Relaxed structures from a DFT study of atomic Cl adsorbed on W(110), with half a layer of O in threefold hollows (2×1)

They can include metastable forms and reference structures, such as a clean host or a free molecule. Learned potentials proposed many of the starting structures, and made any amorphous part.

A slab (ClO8W64), relaxed in rev-vdW-DF2 with the first 32 atoms held:
73
Lattice="10.9873 0 0 -3.6624 10.3589 0 0 0 25.0825" pbc="T T F"
W 0.916 1.295 5.017
W 3.662 1.295 5.017
W 6.409 1.295 5.017
W 9.156 1.295 5.017
W 0 3.885 5.017
W 2.747 3.885 5.017
W 5.494 3.885 5.017
W 8.24 3.885 5.017
W -0.916 6.474 5.017
W 1.831 6.474 5.017
W 4.578 6.474 5.017
W 7.325 6.474 5.017
W -1.831 9.064 5.017
W 0.916 9.064 5.017
W 3.662 9.064 5.017
W 6.409 9.064 5.017
W 0 0 7.259
W 2.747 0 7.259
W 5.494 0 7.259
W 8.24 0 7.259
W -0.916 2.59 7.259
W 1.831 2.59 7.259
W 4.578 2.59 7.259
W 7.325 2.59 7.259
W -1.831 5.179 7.259
W 0.916 5.179 7.259
W 3.662 5.179 7.259
W 6.409 5.179 7.259
W -2.747 7.77 7.259
W 0 7.77 7.259
W 2.747 7.77 7.259
W 5.494 7.77 7.259
W 0.905 1.306 9.526
W 3.648 1.305 9.489
W 6.401 1.308 9.532
W 9.137 1.312 9.488
W -0.01 3.893 9.529
W 2.731 3.898 9.492
W 5.486 3.891 9.528
W 8.221 3.898 9.48
W -0.928 6.475 9.513
W 1.809 6.487 9.5
W 4.558 6.488 9.533
W 7.308 6.482 9.477
W -1.834 9.07 9.521
W 0.905 9.076 9.511
W 3.646 9.076 9.546
W 6.391 9.075 9.481
W 2.717 0.002 11.733
W 5.361 0.104 11.741
W 10.873 0.091 11.689
W 7.337 2.566 11.742
W 4.479 2.653 11.704
W 9.97 2.688 11.7
W 6.425 5.151 11.741
W 3.562 5.278 11.709
W 9.059 5.282 11.683
W 5.523 7.746 11.73
W 8.14 7.862 11.684
W 4.585 10.335 11.738
W 1.844 2.582 11.75
W 0.917 5.166 11.751
W -0.019 7.763 11.766
W 2.68 7.8 11.753
O 1.318 0.93 12.895
O 6.878 0.942 12.911
O 0.42 3.507 12.9
O 5.91 3.5 12.894
O -0.494 6.068 12.918
O 5.025 6.085 12.9
O -1.457 8.71 12.893
O 4.19 8.687 12.906
Cl 1.449 8.65 13.727

A slab (ClO8W64), relaxed in vdW-DF2 with the first 32 atoms held:
73
Lattice="11.2424 0 0 -3.7475 10.5994 0 0 0 25.665" pbc="T T F"
W 0.937 1.325 5.133
W 3.747 1.325 5.133
W 6.558 1.325 5.133
W 9.369 1.325 5.133
W 0 3.975 5.133
W 2.811 3.975 5.133
W 5.622 3.975 5.133
W 8.431 3.975 5.133
W -0.937 6.625 5.133
W 1.873 6.625 5.133
W 4.684 6.625 5.133
W 7.495 6.625 5.133
W -1.874 9.274 5.133
W 0.937 9.274 5.133
W 3.747 9.274 5.133
W 6.558 9.274 5.133
W 0 0 7.428
W 2.811 0 7.428
W 5.622 0 7.428
W 8.431 0 7.428
W -0.937 2.65 7.428
W 1.873 2.65 7.428
W 4.684 2.65 7.428
W 7.495 2.65 7.428
W -1.874 5.299 7.428
W 0.937 5.299 7.428
W 3.747 5.299 7.428
W 6.558 5.299 7.428
W -2.811 7.95 7.428
W 0 7.95 7.428
W 2.811 7.95 7.428
W 5.622 7.95 7.428
W 3.729 1.335 9.706
W 9.35 1.344 9.706
W 2.793 3.989 9.712
W 8.409 3.985 9.701
W -0.95 6.627 9.74
W 1.85 6.641 9.725
W 7.476 6.633 9.699
W -1.871 9.278 9.748
W 0.928 9.281 9.736
W 6.542 9.287 9.704
W 0.929 1.336 9.75
W 6.549 1.335 9.757
W -0.007 3.983 9.75
W 5.613 3.982 9.752
W 4.663 6.645 9.76
W 3.74 9.284 9.767
W 5.495 0.128 11.982
W 11.123 0.095 11.959
W 1.91 2.628 12.027
W 7.531 2.626 12.024
W 4.575 2.72 11.978
W 10.193 2.745 11.971
W 0.949 5.266 12.022
W 6.585 5.265 12.018
W 3.627 5.405 11.978
W 9.253 5.4 11.954
W 5.666 7.922 12.011
W 8.322 8.041 11.96
W -0.929 10.585 12.015
W 4.716 10.568 12.013
W 0.014 7.934 12.057
W 2.722 7.974 12.055
O 1.366 0.936 13.17
O 7.024 0.943 13.175
O 0.434 3.57 13.174
O 6.048 3.572 13.175
O -0.521 6.177 13.186
O 5.142 6.221 13.179
O -1.487 8.898 13.17
O 4.288 8.899 13.188
Cl 1.488 8.525 14.205

A slab (ClO8W64), relaxed in RPBE with the first 32 atoms held:
73
Lattice="11.0749 0 0 -3.6916 10.4415 0 0 0 25.2825" pbc="T T F"
W 0.923 1.306 5.056
W 3.691 1.306 5.056
W 6.46 1.306 5.056
W 9.229 1.306 5.056
W 0 3.916 5.056
W 2.769 3.916 5.056
W 5.538 3.916 5.056
W 8.306 3.916 5.056
W -0.923 6.526 5.056
W 1.846 6.526 5.056
W 4.615 6.526 5.056
W 7.383 6.526 5.056
W -1.846 9.136 5.056
W 0.923 9.136 5.056
W 3.691 9.136 5.056
W 6.46 9.136 5.056
W 0 0 7.317
W 2.769 0 7.317
W 5.538 0 7.317
W 8.306 0 7.317
W -0.923 2.61 7.317
W 1.846 2.61 7.317
W 4.615 2.61 7.317
W 7.384 2.61 7.317
W -1.846 5.22 7.317
W 0.923 5.22 7.317
W 3.691 5.22 7.317
W 6.46 5.22 7.317
W -2.769 7.831 7.317
W 0 7.831 7.317
W 2.769 7.831 7.317
W 5.538 7.831 7.317
W 0.913 1.317 9.602
W 3.676 1.315 9.567
W 6.451 1.317 9.61
W 9.21 1.323 9.564
W -0.01 3.925 9.604
W 2.752 3.929 9.569
W 5.529 3.923 9.605
W 8.285 3.929 9.557
W -0.936 6.528 9.59
W 1.823 6.541 9.58
W 4.594 6.542 9.61
W 7.365 6.533 9.553
W -1.848 9.143 9.598
W 0.911 9.147 9.591
W 3.676 9.148 9.623
W 6.442 9.149 9.558
W 5.411 0.108 11.826
W 10.964 0.094 11.775
W 1.86 2.598 11.843
W 7.396 2.586 11.836
W 4.517 2.676 11.793
W 10.052 2.71 11.787
W 0.923 5.202 11.844
W 6.474 5.19 11.834
W 3.59 5.322 11.796
W 9.132 5.324 11.77
W 5.566 7.807 11.823
W 8.207 7.925 11.772
W -0.948 10.439 11.829
W 4.625 10.417 11.831
W -0.017 7.821 11.866
W 2.698 7.865 11.854
O 1.337 0.929 12.999
O 6.938 0.945 13.013
O 0.429 3.525 13.003
O 5.961 3.522 12.999
O -0.497 6.103 13.022
O 5.069 6.128 13.004
O -1.471 8.77 12.996
O 4.234 8.757 13.012
Cl 1.464 8.664 13.875
